Relaxed structures: Fm-3m NaCl(100) on Cmce Ba5Sb4(001)

10 cells of NaCl(100) on 2 of Ba5Sb4(001), with [01-3] along [010]; the film is strained by +3.3% and +1.5% in the plane and −0.7% along its normal. The learned potential PET-MAD placed the film on the substrate, for up to three pairs of terminations. DFT then relaxed up to 6 Å on each side of the interface, with the rest of the substrate held and the rest of the film rigid, and the same atoms of each slab alone.

The interface (50 Ba, 70 Cl, 70 Na and 40 Sb atoms), relaxed in r2SCAN+rVV10:
230
Lattice="9.0642 0 0 0 17.8123 0 0 0 53.76" pbc="T T F"
Ba 5.839 2.749 6.805
Ba 1.31 6.173 6.797
Ba 1.307 11.656 6.805
Ba 5.842 15.079 6.797
Sb 3.596 0.01 7.186
Sb 8.128 8.916 7.186
Ba 0.122 0.006 8.043
Ba 4.654 8.912 8.043
Sb 8.874 3.468 8.061
Sb 4.34 5.451 8.056
Sb 4.342 12.374 8.061
Sb 8.872 14.357 8.056
Sb 5.645 0.003 9.211
Sb 1.113 8.909 9.211
Ba 2.875 2.602 9.642
Ba 7.412 6.309 9.637
Ba 7.407 11.508 9.642
Ba 2.88 15.215 9.637
Ba 7.499 2.565 11.161
Ba 2.969 6.341 11.159
Ba 2.967 11.471 11.161
Ba 7.501 15.247 11.159
Sb 1.024 0 11.602
Sb 5.556 8.906 11.602
Ba 4.532 0 12.631
Sb 4.532 3.538 12.631
Sb 0 5.368 12.631
Ba 0 8.906 12.631
Sb 0 12.444 12.631
Sb 4.532 14.274 12.631
Sb 8.041 0 13.661
Sb 3.509 8.906 13.661
Ba 1.54 2.603 14.142
Ba 6.072 6.304 14.142
Ba 6.072 11.509 14.142
Ba 1.54 15.21 14.142
Ba 6.072 2.603 15.674
Ba 1.54 6.304 15.674
Ba 1.54 11.509 15.674
Ba 6.072 15.21 15.674
Sb 3.509 0 16.155
Sb 8.041 8.906 16.155
Ba 0 0 17.185
Sb 0 3.538 17.185
Sb 4.532 5.368 17.185
Ba 4.532 8.906 17.185
Sb 4.532 12.444 17.185
Sb 0 14.274 17.185
Sb 5.556 0 18.214
Sb 1.024 8.906 18.214
Ba 2.992 2.603 18.695
Ba 7.524 6.304 18.695
Ba 7.524 11.509 18.695
Ba 2.992 15.21 18.695
Ba 7.524 2.603 20.227
Ba 2.992 6.304 20.227
Ba 2.992 11.509 20.227
Ba 7.524 15.21 20.227
Sb 1.024 0 20.708
Sb 5.556 8.906 20.708
Ba 4.532 0 21.738
Sb 4.532 3.538 21.738
Sb 0 5.368 21.738
Ba 0 8.906 21.738
Sb 0 12.444 21.738
Sb 4.532 14.274 21.738
Sb 8.041 0 22.767
Sb 3.509 8.906 22.767
Ba 1.543 2.528 23.233
Ba 6.069 6.354 23.174
Ba 6.054 11.461 23.234
Ba 1.538 15.269 23.245
Ba 6.298 2.642 24.676
Ba 1.777 6.211 24.653
Ba 1.717 11.569 24.711
Ba 6.283 15.117 24.733
Sb 7.887 8.963 25.091
Sb 3.354 0.018 25.159
Sb 4.758 5.431 26.322
Sb 0.232 3.448 26.362
Sb 4.688 12.314 26.444
Sb 0.211 14.329 26.417
Ba 4.47 8.837 26.523
Ba 9.043 0.018 26.625
Sb 5.64 17.799 26.841
Sb 1.062 8.869 26.855
Ba 7.821 6.251 27.284
Ba 3.26 15.146 27.546
Ba 3.332 2.742 27.561
Ba 7.787 11.513 27.561
Na 3.29 11.169 29.513
Na 8.682 3.478 29.759
Cl 0.559 0.868 29.928
Cl 4.216 8.441 29.895
Na 4.853 5.545 29.955
Na 6.487 0.119 30.102
Na 1.396 7.66 30.063
Cl 5.681 2.787 30.233
Cl 2.305 4.364 30.234
Cl 7.723 6.462 30.316
Cl 0.393 10.299 30.384
Cl 6.176 11.789 30.382
Cl 2.433 13.664 30.36
Cl 3.882 16.908 30.406
Na 5.191 14.333 30.537
Cl 7.655 15.409 30.481
Na 1.188 16.138 30.536
Na 6.888 9.119 30.556
Na 8.816 12.951 30.592
Na 3.138 1.724 30.718
Cl 1.399 7.352 32.945
Cl 6.754 0.234 33.035
Na 5.902 2.926 33.041
Cl 8.619 3.718 32.994
Na 2.254 4.664 33.035
Cl 4.968 5.584 32.979
Na 4.085 8.249 33.047
Na 0.372 1.087 33.12
Na 7.732 6.37 33.095
Na 0.546 10.047 33.12
Cl 3.243 10.889 33.075
Cl 3.13 1.939 33.246
Cl 6.834 9.07 33.178
Na 5.929 11.74 33.154
Cl 8.666 12.73 33.214
Na 2.345 13.518 33.165
Cl 5.019 14.424 33.193
Na 7.684 15.394 33.197
Cl 1.341 16.245 33.181
Na 4.084 17.066 33.18
Na 6.812 0.201 35.886
Cl 0.467 1.092 35.886
Na 3.186 1.982 35.886
Cl 5.906 2.873 35.886
Na 8.625 3.763 35.886
Cl 2.28 4.654 35.886
Na 4.999 5.545 35.886
Cl 7.718 6.435 35.886
Na 1.373 7.326 35.886
Cl 4.093 8.216 35.886
Na 6.812 9.107 35.886
Cl 0.467 9.998 35.886
Na 3.186 10.888 35.886
Cl 5.906 11.779 35.886
Na 8.625 12.67 35.886
Cl 2.28 13.56 35.886
Na 4.999 14.451 35.886
Cl 7.718 15.341 35.886
Na 1.373 16.232 35.886
Cl 4.093 17.123 35.886
Cl 6.812 0.201 38.642
Na 0.467 1.092 38.642
Cl 3.186 1.982 38.642
Na 5.906 2.873 38.642
Cl 8.625 3.763 38.642
Na 2.28 4.654 38.642
Cl 4.999 5.545 38.642
Na 7.718 6.435 38.642
Cl 1.373 7.326 38.642
Na 4.093 8.216 38.642
Cl 6.812 9.107 38.642
Na 0.467 9.998 38.642
Cl 3.186 10.888 38.642
Na 5.906 11.779 38.642
Cl 8.625 12.67 38.642
Na 2.28 13.56 38.642
Cl 4.999 14.451 38.642
Na 7.718 15.341 38.642
Cl 1.373 16.232 38.642
Na 4.093 17.123 38.642
Na 6.812 0.201 41.397
Cl 0.467 1.092 41.397
Na 3.186 1.982 41.397
Cl 5.906 2.873 41.397
Na 8.625 3.763 41.397
Cl 2.28 4.654 41.397
Na 4.999 5.545 41.397
Cl 7.718 6.435 41.397
Na 1.373 7.326 41.397
Cl 4.093 8.216 41.397
Na 6.812 9.107 41.397
Cl 0.467 9.998 41.397
Na 3.186 10.888 41.397
Cl 5.906 11.779 41.397
Na 8.625 12.67 41.397
Cl 2.28 13.56 41.397
Na 4.999 14.451 41.397
Cl 7.718 15.341 41.397
Na 1.373 16.232 41.397
Cl 4.093 17.123 41.397
Cl 6.811 0.201 44.142
Cl 3.185 1.983 44.142
Cl 8.624 3.764 44.142
Cl 4.998 5.545 44.142
Cl 1.373 7.326 44.142
Cl 6.811 9.107 44.142
Cl 3.185 10.889 44.142
Cl 8.624 12.67 44.142
Cl 4.998 14.451 44.142
Cl 1.373 16.232 44.142
Na 0.479 1.099 44.173
Na 5.918 2.881 44.173
Na 2.292 4.662 44.173
Na 7.731 6.443 44.173
Na 4.105 8.224 44.173
Na 0.479 10.006 44.173
Na 5.918 11.787 44.173
Na 2.292 13.568 44.173
Na 7.731 15.349 44.173
Na 4.105 17.131 44.173
Na 6.814 0.203 46.858
Na 3.189 1.985 46.858
Na 8.627 3.766 46.858
Na 5.002 5.547 46.858
Na 1.376 7.328 46.858
Na 6.814 9.11 46.858
Na 3.189 10.891 46.858
Na 8.627 12.672 46.858
Na 5.002 14.453 46.858
Na 1.376 16.235 46.858
Cl 0.468 1.092 46.959
Cl 5.907 2.873 46.959
Cl 2.281 4.654 46.959
Cl 7.72 6.436 46.959
Cl 4.094 8.217 46.959
Cl 0.468 9.998 46.959
Cl 5.907 11.779 46.959
Cl 2.281 13.56 46.959
Cl 7.72 15.342 46.959
Cl 4.094 17.123 46.959

The strained slab of Fm-3m NaCl(100) alone (70 Cl and 70 Na atoms), relaxed in r2SCAN+rVV10:
140
Lattice="9.0642 0 0 0 17.8123 0 0 0 30.24" pbc="T T F"
Cl 0.481 1.086 6.807
Cl 5.919 2.871 6.806
Cl 2.292 4.651 6.806
Cl 7.729 6.434 6.805
Cl 4.104 8.215 6.804
Cl 0.477 9.998 6.806
Cl 5.913 11.777 6.806
Cl 2.287 13.561 6.807
Cl 7.731 15.338 6.806
Cl 4.108 17.12 6.803
Na 6.829 0.198 6.906
Na 3.197 1.977 6.909
Na 8.635 3.762 6.908
Na 5.01 5.544 6.906
Na 1.386 7.324 6.907
Na 6.822 9.105 6.909
Na 3.196 10.889 6.907
Na 8.632 12.668 6.905
Na 5.011 14.449 6.907
Na 1.395 16.222 6.906
Cl 6.822 0.198 9.618
Na 0.481 1.088 9.587
Cl 3.198 1.978 9.619
Na 5.919 2.872 9.583
Cl 8.636 3.76 9.62
Na 2.293 4.651 9.583
Cl 5.009 5.543 9.619
Na 7.731 6.433 9.584
Cl 1.383 7.324 9.618
Na 4.106 8.217 9.583
Cl 6.822 9.105 9.619
Na 0.48 9.997 9.586
Cl 3.196 10.888 9.62
Na 5.916 11.778 9.587
Cl 8.634 12.666 9.62
Na 2.292 13.558 9.586
Cl 5.01 14.448 9.618
Na 7.732 15.339 9.584
Cl 1.386 16.23 9.619
Na 4.107 17.12 9.579
Na 6.822 0.197 12.364
Cl 0.477 1.088 12.364
Na 3.196 1.979 12.364
Cl 5.915 2.869 12.364
Na 8.635 3.76 12.364
Cl 2.29 4.65 12.364
Na 5.009 5.541 12.364
Cl 7.728 6.432 12.364
Na 1.383 7.322 12.364
Cl 4.103 8.213 12.364
Na 6.822 9.104 12.364
Cl 0.477 9.994 12.364
Na 3.196 10.885 12.364
Cl 5.915 11.775 12.364
Na 8.635 12.666 12.364
Cl 2.29 13.557 12.364
Na 5.009 14.447 12.364
Cl 7.728 15.338 12.364
Na 1.383 16.228 12.364
Cl 4.103 17.119 12.364
Cl 6.822 0.197 15.12
Na 0.477 1.088 15.12
Cl 3.196 1.979 15.12
Na 5.915 2.869 15.12
Cl 8.635 3.76 15.12
Na 2.29 4.65 15.12
Cl 5.009 5.541 15.12
Na 7.728 6.432 15.12
Cl 1.383 7.322 15.12
Na 4.103 8.213 15.12
Cl 6.822 9.104 15.12
Na 0.477 9.994 15.12
Cl 3.196 10.885 15.12
Na 5.915 11.775 15.12
Cl 8.635 12.666 15.12
Na 2.29 13.557 15.12
Cl 5.009 14.447 15.12
Na 7.728 15.338 15.12
Cl 1.383 16.228 15.12
Na 4.103 17.119 15.12
Na 6.822 0.197 17.875
Cl 0.477 1.088 17.875
Na 3.196 1.979 17.875
Cl 5.915 2.869 17.875
Na 8.635 3.76 17.875
Cl 2.29 4.65 17.875
Na 5.009 5.541 17.875
Cl 7.728 6.432 17.875
Na 1.383 7.322 17.875
Cl 4.103 8.213 17.875
Na 6.822 9.104 17.875
Cl 0.477 9.994 17.875
Na 3.196 10.885 17.875
Cl 5.915 11.775 17.875
Na 8.635 12.666 17.875
Cl 2.29 13.557 17.875
Na 5.009 14.447 17.875
Cl 7.728 15.338 17.875
Na 1.383 16.228 17.875
Cl 4.103 17.119 17.875
Cl 6.821 0.198 20.62
Cl 3.195 1.979 20.62
Cl 8.634 3.76 20.62
Cl 5.008 5.541 20.62
Cl 1.383 7.323 20.62
Cl 6.821 9.104 20.62
Cl 3.195 10.885 20.62
Cl 8.634 12.666 20.62
Cl 5.008 14.448 20.62
Cl 1.383 16.229 20.62
Na 0.489 1.096 20.65
Na 5.928 2.877 20.65
Na 2.302 4.658 20.65
Na 7.741 6.44 20.65
Na 4.115 8.221 20.65
Na 0.489 10.002 20.65
Na 5.928 11.783 20.65
Na 2.302 13.565 20.65
Na 7.741 15.346 20.65
Na 4.115 17.127 20.65
Na 6.824 0.2 23.336
Na 3.199 1.981 23.336
Na 8.637 3.762 23.336
Na 5.011 5.544 23.336
Na 1.386 7.325 23.336
Na 6.824 9.106 23.336
Na 3.199 10.887 23.336
Na 8.637 12.668 23.336
Na 5.011 14.45 23.336
Na 1.386 16.231 23.336
Cl 0.478 1.088 23.437
Cl 5.917 2.869 23.437
Cl 2.291 4.651 23.437
Cl 7.729 6.432 23.437
Cl 4.104 8.213 23.437
Cl 0.478 9.994 23.437
Cl 5.917 11.776 23.437
Cl 2.291 13.557 23.437
Cl 7.729 15.338 23.437
Cl 4.104 17.119 23.437
